Relaxed structures: GaAs/Al0.3125Ga0.6875As0.875Sb0.125 on GaAs(001)

Each layer is strained to the substrate's lattice, and an alloy is one quasirandom cell.

A superlattice of the two layers (Al9As45Ga39Sb3), relaxed in r2SCAN:
96
Lattice="7.9917 0 0 0 7.9917 0 0 0 34.2769" pbc="T T T"
Ga 4.002 0.007 0.666
Ga 7.985 0.086 0.748
Ga 7.988 3.906 0.74
Ga 3.998 3.988 0.658
As 2.017 0.021 2.114
As 5.974 0.019 2.125
As 2.017 3.974 2.111
As 5.974 3.975 2.116
Ga 2.023 1.998 3.547
Ga 1.999 5.993 3.507
Ga 5.992 5.992 3.513
Ga 5.967 1.999 3.551
As 0 1.999 4.933
As 0.001 5.993 4.926
As 3.994 5.993 4.933
As 3.994 1.998 4.98
Ga 0 3.997 6.347
Ga 0 7.991 6.346
Ga 3.995 4.006 6.365
Ga 3.995 7.982 6.364
As 1.994 3.999 7.77
As 5.997 3.999 7.77
As 1.993 7.988 7.77
As 5.997 7.988 7.769
Ga 1.996 1.998 9.18
Ga 5.994 1.998 9.181
Ga 1.995 5.993 9.185
Ga 5.996 5.994 9.185
As 0 1.999 10.597
As 3.995 1.999 10.596
As 0 5.993 10.596
As 3.995 5.994 10.596
Ga 3.994 -0.001 12.01
Ga 0 3.999 12.009
Ga 3.995 3.997 12.012
Ga 0.001 7.989 12.005
As 1.995 4.001 13.426
As 5.996 4.001 13.423
As 1.994 7.987 13.425
As 5.997 7.987 13.416
Ga 1.986 1.999 14.829
Ga 6.004 1.996 14.82
Ga 5.994 5.997 14.842
Ga 1.998 5.994 14.851
As 4 1.993 16.21
As 7.986 1.991 16.259
As 4.002 5.999 16.265
As 7.986 6.003 16.269
Ga 4.009 3.965 17.636
Ga 3.997 0.031 17.657
Al 7.99 0.004 17.695
Ga 7.981 3.994 17.667
As 2.016 3.973 19.043
As 2.014 0.026 19.097
As 5.976 0.024 19.101
As 5.977 3.977 19.093
Al 2.097 5.967 20.429
Al 2.004 2.029 20.523
Al 5.885 5.995 20.473
Ga 5.992 2.003 20.566
As 0.024 2.032 21.977
As 3.975 2.022 21.972
Sb 0.014 5.98 21.966
As 3.971 5.968 21.974
Al 3.898 0.002 23.348
Ga 0.099 0.096 23.439
Ga 7.989 3.923 23.526
Ga 3.992 3.988 23.451
As 2.025 0.016 24.909
Sb 5.98 0.009 24.903
As 2.011 3.982 24.908
As 5.977 3.974 24.918
Ga 2.009 2.004 26.343
Ga 1.998 5.988 26.328
Ga 5.985 2.077 26.43
Ga 5.999 5.902 26.406
As 0.022 2.015 27.796
As 3.975 2.015 27.786
As 0.02 5.975 27.795
As 3.98 5.973 27.791
Al 0.002 0 29.2
Ga 3.997 0.016 29.177
Ga 0.027 3.994 29.236
Ga 3.971 3.976 29.213
As 2.012 0.018 30.613
As 5.982 0.017 30.608
As 5.979 3.978 30.615
As 2.015 3.977 30.666
Al 2.098 6.007 32.007
Al 5.893 5.996 31.991
Al 2.003 1.984 32.087
Ga 5.991 1.997 32.077
As 0 1.991 33.512
As 3.998 1.993 33.507
As 4.001 5.997 33.516
Sb 7.986 5.996 33.515
